Relaxed point defects in Ti2GeSi3 (C2221)

Each is one defect in a periodic cell, named by the atoms that it adds and removes. Nearby atoms may have rearranged, and its site needn't be the most stable one. Unless it was free, the lattice is the bulk crystal's, which may come from another functional.

One interstitial O atom (Ge2OSi6Ti4), relaxed in r2SCAN with the lattice free:
13
Lattice="2.3962 -4.2445 0.0117 -4.8629 -0.0405 0.0268 -4.8128 0.0133 -8.8097" pbc="T T T"
Si -3.359 -2.733 -8.796
O -5.085 -2.362 -8.439
Si -2.434 -3.503 -6.601
Ge -7.26 -0.807 -6.599
Ti -4.86 -2.178 -6.443
Si -1.245 -2.879 -4.409
Si -3.589 -1.386 -4.389
Ti -6.002 -0.032 -4.435
Ge 0.027 -3.467 -2.303
Si -4.77 -0.795 -2.26
Ti -2.422 -2.105 -2.222
Si -1.155 -0.969 -0.258
Ti -1.146 -4.2 -0.007

One interstitial Ni atom (Ge12NiSi36Ti24), relaxed in r2SCAN with the lattice free:
73
Lattice="9.7594 0.0147 0.003 -4.877 -0.0062 8.595 7.3008 -12.5806 0.0008" pbc="T T T"
Ti 8.492 -12.545 0.015
Si 10.997 -11.17 0.045
Si 15.876 -11.17 0.041
Ti 6.065 -8.39 0.009
Ti 10.944 -8.383 0.008
Si 8.545 -7.023 0.039
Si 13.435 -7.026 0.038
Ti 3.638 -4.256 0.002
Si 6.133 -2.835 0.04
Ni 2.454 -2.135 0.797
Si 7.285 -11.835 2.162
Si 12.187 -11.839 2.161
Ti 4.862 -10.479 2.16
Ti 9.741 -10.438 2.154
Ge 7.298 -9.087 2.159
Ge 12.186 -9.088 2.159
Si 4.866 -7.662 2.158
Si 9.741 -7.645 2.157
Ti 7.303 -6.27 2.16
Ti 12.183 -6.294 2.15
Ge 4.877 -4.91 2.163
Ge 9.744 -4.892 2.158
Si 7.319 -3.442 2.164
Ti 4.878 -2.073 2.163
Ti 9.743 -2.074 2.158
Ge 7.305 -0.712 2.169
Si 2.503 -3.657 2.3
Ge 2.368 -0.521 2.299
Ti 6.086 -12.575 4.296
Ti 11.001 -12.563 4.337
Si 13.376 -11.191 4.282
Si 8.475 -11.141 4.276
Si 6.045 -9.761 4.337
Si 10.94 -9.755 4.336
Ti 3.66 -8.401 4.308
Ti 8.538 -8.375 4.309
Si 6.059 -7.018 4.277
Si 10.923 -7.003 4.277
Si 3.61 -5.633 4.326
Si 8.493 -5.569 4.336
Ti 1.202 -4.213 4.337
Ti 6.119 -4.204 4.293
Si 8.499 -2.785 4.291
Si 3.588 -2.724 4.273
Si 1.196 -1.461 4.322
Si 6.065 -1.4 4.353
Ge 4.751 -3.571 6.324
Si 0.107 -0.647 6.341
Ge 9.758 -11.831 6.438
Ti 4.854 -6.33 6.449
Si 2.402 -4.966 6.444
Ge 4.875 -11.895 6.463
Ti 7.309 -10.473 6.455
Ti 12.19 -10.496 6.461
Si 4.865 -9.125 6.455
Si 9.744 -9.101 6.457
Ge 2.42 -7.697 6.454
Ge 7.3 -7.675 6.454
Ti 9.735 -6.289 6.461
Si 7.291 -4.907 6.457
Ge -0.024 -3.483 6.469
Ti 2.429 -2.104 6.457
Ti 7.31 -2.104 6.462
Si 4.889 -0.738 6.474
Si 5.724 -2.933 8.405
Si -0.856 -1.252 8.379
Ti 8.557 -12.537 8.593
Si 3.671 -9.752 8.574
Si 8.559 -9.743 8.578
Si 1.227 -5.6 8.575
Si 6.107 -5.604 8.575
Ti 3.584 -4.231 8.588
Si 3.657 -1.339 8.574

One interstitial B atom (BGe12Si36Ti24), relaxed in r2SCAN with the lattice free:
73
Lattice="9.7058 -0.0095 0.0009 -4.8521 0.003 8.5905 7.2915 -12.538 0.0032" pbc="T T T"
Si 10.955 -11.185 0.03
Ti 6.043 -8.356 0.005
Si 8.52 -7.003 0.032
Si 13.366 -6.998 0.03
Ti 8.474 -4.214 0.006
Si 6.072 -2.834 0.029
Si 10.956 -2.842 0.042
Si 8.439 -1.585 0.138
Si 15.871 -11.008 0.164
Si 7.269 -11.868 2.148
Si 12.145 -11.825 2.135
Ti 9.711 -10.446 2.142
Si 4.841 -7.627 2.15
Ti 4.841 -2.092 2.14
Ge 2.412 -0.712 2.135
Ge 7.284 -0.678 2.142
Ti 14.541 -10.44 2.169
Ge 12.125 -9.081 2.152
Ge 7.284 -9.048 2.153
Si 9.71 -7.638 2.152
Ti 7.274 -6.267 2.151
Ti 12.128 -6.274 2.155
Ge 4.843 -4.903 2.152
Ge 9.708 -4.914 2.151
Si 2.429 -3.461 2.153
Si 7.267 -3.488 2.152
Ti 0.013 -2.1 2.175
Si 8.362 -11.104 4.175
Si 6.121 -1.431 4.223
Si 13.314 -11.188 4.283
Si 6.017 -9.712 4.322
Si 10.89 -9.744 4.325
Ti 3.645 -8.365 4.295
Ti 8.505 -8.365 4.302
Si 6.029 -6.991 4.271
Si 10.887 -7.002 4.274
Si 3.605 -5.557 4.327
Si 8.458 -5.569 4.327
Ti 1.229 -4.187 4.294
Ti 6.075 -4.197 4.302
Si 3.603 -2.818 4.27
Si 8.468 -2.849 4.265
Si 1.179 -1.378 4.336
Ti -1.207 -0.011 4.304
Ti 3.656 -0.018 4.268
Ge 9.495 -11.737 6.253
Si 5.054 -0.869 6.263
Ge 4.866 -11.818 6.449
Ti 7.26 -10.45 6.443
Si 4.835 -9.092 6.443
Ge 2.423 -7.662 6.447
Ge 7.268 -7.654 6.445
Ti 4.847 -6.289 6.446
Ti 9.702 -6.289 6.446
Si 2.421 -4.915 6.445
Si 7.281 -4.928 6.445
Ge 0.008 -3.479 6.44
Ti 7.283 -2.128 6.439
Si -0.027 -0.762 6.444
Ti 12.104 -10.53 6.459
Si 9.702 -9.087 6.452
Ge 4.847 -3.487 6.455
Ti 2.448 -2.043 6.463
B 3.687 -0.026 7.457
Si 3.681 -9.74 8.565
Si 8.512 -9.726 8.573
Ti 6.044 -8.375 8.591
Si 1.237 -5.557 8.567
Si 6.097 -5.57 8.565
Ti -1.227 -4.184 8.59
Si -1.191 -1.374 8.564
Ti -3.717 -0.015 8.565
Ti 1.235 -0.013 8.562

One interstitial Cu atom (CuGe12Si36Ti24), relaxed in r2SCAN with the lattice free:
73
Lattice="-9.7727 0.0109 0.0026 -4.884 0.0037 -8.5904 7.3435 -12.6102 -0.0045" pbc="T T T"
Si -3.659 -11.294 -8.571
Ti -3.714 -8.371 -8.583
Si -6.07 -7.006 -8.568
Si -1.187 -7.014 -8.574
Si -3.62 -2.856 -8.573
Si -8.512 -2.844 -8.568
Ti -13.393 -0.058 -8.583
Si 1.648 -11.35 -8.355
Si -1.62 -9.721 -8.37
Si -2.413 -11.877 -6.473
Ti 0.015 -10.506 -6.469
Ge -7.325 -9.123 -6.466
Si -0.002 -7.696 -6.459
Ti -7.33 -6.302 -6.457
Ge -9.764 -4.911 -6.451
Ge -4.878 -4.914 -6.454
Si -7.319 -3.48 -6.453
Si -2.43 -3.493 -6.454
Ti -9.751 -2.089 -6.454
Ti -4.871 -2.126 -6.451
Ge -7.307 -0.705 -6.462
Ti -4.873 -10.508 -6.449
Si -4.901 -7.639 -6.438
Ti -2.439 -6.279 -6.447
Ge -12.189 -0.756 -6.425
Si 2.589 -11.996 -6.328
Ge -2.561 -9.02 -6.305
Si -1.23 -11.212 -4.353
Si 3.657 -11.151 -4.32
Si -3.709 -9.898 -4.268
Si 1.204 -9.821 -4.291
Ti -6.103 -8.395 -4.334
Ti -1.172 -8.401 -4.292
Si -3.688 -6.969 -4.323
Si 1.202 -7.033 -4.335
Si -6.143 -5.584 -4.275
Si -1.23 -5.587 -4.275
Ti -8.526 -4.208 -4.306
Ti -3.637 -4.215 -4.305
Si -6.141 -2.839 -4.334
Si -1.23 -2.845 -4.335
Si -3.708 -1.463 -4.271
Si -8.565 -1.396 -4.277
Ti -10.939 -0.021 -4.33
Ti -6.095 -0.025 -4.292
Ge 4.814 -12.149 -2.324
Si -4.766 -8.895 -2.325
Ge 0.003 -11.902 -2.172
Ti -2.414 -10.533 -2.162
Ti 2.443 -10.541 -2.157
Si 0.029 -9.166 -2.165
Ge -2.403 -7.686 -2.164
Ge 2.454 -7.714 -2.158
Ti 0.014 -6.335 -2.159
Si -7.324 -4.941 -2.156
Si -2.427 -4.948 -2.157
Ge -4.883 -3.504 -2.158
Ge 0.014 -3.516 -2.159
Ti -2.432 -2.168 -2.153
Ti -7.324 -2.123 -2.157
Si -4.91 -0.771 -2.159
Si -9.756 -0.748 -2.157
Ti -4.877 -6.286 -2.148
Cu 4.923 -10.487 -0.823
Si -1.155 -9.76 -0.039
Ti -3.646 -8.345 -0.003
Si -3.623 -5.566 -0.035
Si 1.259 -5.585 -0.04
Ti -6.117 -4.214 -0.007
Ti -1.228 -4.209 -0.01
Si -6.07 -1.415 -0.032
Si -1.175 -1.418 -0.046
Ti -3.696 -0.053 -0.015

One interstitial C atom (CGe12Si36Ti24), relaxed in r2SCAN with the lattice free:
73
Lattice="9.7103 0.0225 0.0055 -4.8502 -0.009 8.626 7.2539 -12.5118 0.0008" pbc="T T T"
Si 13.368 -9.734 0.009
Ti 6.052 -8.33 0.022
Si 13.371 -6.951 0.022
Si 8.526 -6.95 0.026
Si 6.089 -2.811 0.018
Si 10.947 -2.799 0.018
Ti 6.045 -0.025 0.013
Si 15.772 -11.104 0.059
Ti 9.666 -10.432 1.988
Si 7.213 -11.83 2.122
Si 12.117 -11.795 2.124
Ge 7.27 -9.057 2.141
Ge 12.153 -9.018 2.13
Si 4.85 -7.612 2.148
Si 9.698 -7.575 2.128
Ti 2.425 -6.242 2.143
Ti 7.278 -6.243 2.149
Ge 4.852 -4.879 2.146
Ge 9.702 -4.873 2.149
Si 2.427 -3.45 2.144
Si 7.273 -3.45 2.147
Ti 4.849 -2.085 2.146
Ti 9.702 -2.085 2.148
Ge 2.432 -0.755 2.121
Ge 7.271 -0.722 2.149
Ti 4.833 -10.43 2.173
C 9.734 -10.435 3.89
Ti 10.85 -12.393 4.298
Si 13.284 -11.13 4.282
Si 6.036 -9.74 4.334
Ti 8.573 -8.474 4.306
Ti 3.652 -8.342 4.292
Si 6.036 -6.977 4.273
Si 10.886 -6.964 4.264
Si 8.472 -5.562 4.337
Si 3.617 -5.543 4.329
Ti 1.226 -4.185 4.299
Ti 6.08 -4.177 4.306
Si 3.602 -2.796 4.277
Si 8.452 -2.805 4.272
Si 1.187 -1.386 4.323
Si 6.022 -1.367 4.332
Ti -1.21 -0.034 4.289
Si 8.283 -11.344 4.418
Si 11.076 -9.465 4.551
Ge 4.832 -11.819 6.446
Si 4.856 -9.086 6.444
Ge 7.295 -7.644 6.446
Ti 2.428 -10.475 6.53
Ti 7.262 -10.431 6.509
Ge 2.443 -7.612 6.489
Ti 0.005 -6.282 6.471
Ti 4.857 -6.279 6.46
Si 2.426 -4.9 6.46
Si 7.284 -4.907 6.46
Ge -0.003 -3.487 6.458
Ge 4.852 -3.466 6.46
Ti 2.421 -2.107 6.469
Ti 7.278 -2.09 6.46
Si -0.006 -0.763 6.47
Si 4.84 -0.726 6.454
Ge 9.694 -11.786 6.559
Si 9.703 -9.097 6.58
Si 3.637 -9.653 8.534
Si 6.109 -11.215 8.591
Ti 6.052 -8.356 8.603
Si 1.247 -5.549 8.59
Si 6.1 -5.542 8.586
Ti -1.231 -4.202 8.613
Ti 3.627 -4.171 8.617
Si -1.183 -1.412 8.585
Si 3.678 -1.391 8.587
Ti -3.658 -0.013 8.598

One interstitial F atom (FGe12Si36Ti24), relaxed in r2SCAN with the lattice free:
73
Lattice="-9.7494 0.0205 0.006 -4.8694 0.0076 -8.5815 7.3383 -12.6173 -0.0082" pbc="T T T"
Ti -1.295 -12.448 -8.555
Si -3.659 -11.174 -8.562
Ti -8.539 -8.348 -8.58
Si -6.047 -7.019 -8.559
Si -1.185 -7.023 -8.559
Si -8.583 -3.088 -8.555
Si 1.305 -11.047 -8.548
Si -3.435 -2.94 -8.514
Si 2.413 -11.926 -6.479
Ti 0.003 -10.507 -6.462
Si -7.281 -3.39 -6.465
Si -2.458 -11.845 -6.416
Ti -4.873 -10.47 -6.437
Ge -7.299 -9.095 -6.447
Ge -2.444 -9.096 -6.434
Si -4.856 -7.651 -6.44
Si -0.001 -7.685 -6.441
Ti -7.301 -6.293 -6.439
Ti -2.423 -6.287 -6.435
Ge -9.732 -4.92 -6.421
Ge -4.861 -4.914 -6.441
Si -2.378 -3.487 -6.4
Ti -9.725 -2.075 -6.445
Ti -4.847 -2.097 -6.438
Ge -12.182 -0.685 -6.434
Ge -7.335 -0.693 -6.365
Si 3.594 -11.218 -4.367
Ti -3.641 -12.576 -4.285
Ti 1.261 -12.589 -4.273
Si -1.237 -11.208 -4.326
Si -3.69 -9.765 -4.267
Si 1.19 -9.779 -4.279
Ti -6.075 -8.371 -4.305
Ti -1.201 -8.391 -4.296
Si -3.677 -6.998 -4.326
Si 1.194 -7.022 -4.328
Si -6.116 -5.565 -4.277
Si -1.235 -5.588 -4.268
Ti -8.49 -4.174 -4.307
Ti -3.637 -4.184 -4.295
Si -6.126 -2.784 -4.328
Si -1.213 -2.79 -4.316
Si -8.532 -1.371 -4.273
Si -3.686 -1.355 -4.272
Ge 0.025 -11.882 -2.155
Ge 4.84 -11.706 -2.232
Ti -2.434 -10.509 -2.152
Si 0.007 -9.128 -2.159
Ge -2.43 -7.698 -2.153
Ge 2.439 -7.696 -2.159
Ti -4.877 -6.31 -2.161
Ti 0.003 -6.326 -2.153
Si -2.445 -4.951 -2.171
Si -7.291 -4.945 -2.162
Ge 0.039 -3.55 -2.163
Ge -4.912 -3.465 -2.176
Ti -2.45 -2.167 -2.189
Si -9.67 -0.646 -2.225
Ti 2.432 -10.506 -2.149
Si -4.876 -9.084 -2.145
Ti -7.297 -2.103 -2.144
Si -4.87 -0.724 -2.147
F -2.183 -0.966 -0.446
Si -0.646 -1.756 -0.218
Ti -1.203 -12.597 -0.016
Si -1.174 -9.763 -0.038
Si 3.664 -9.72 -0.026
Ti 1.206 -8.393 -0.007
Si -3.625 -5.618 -0.041
Si 1.264 -5.601 -0.037
Ti -1.232 -4.252 -0.018
Ti -6.091 -4.228 0.001
Si -6.039 -1.368 -0.029
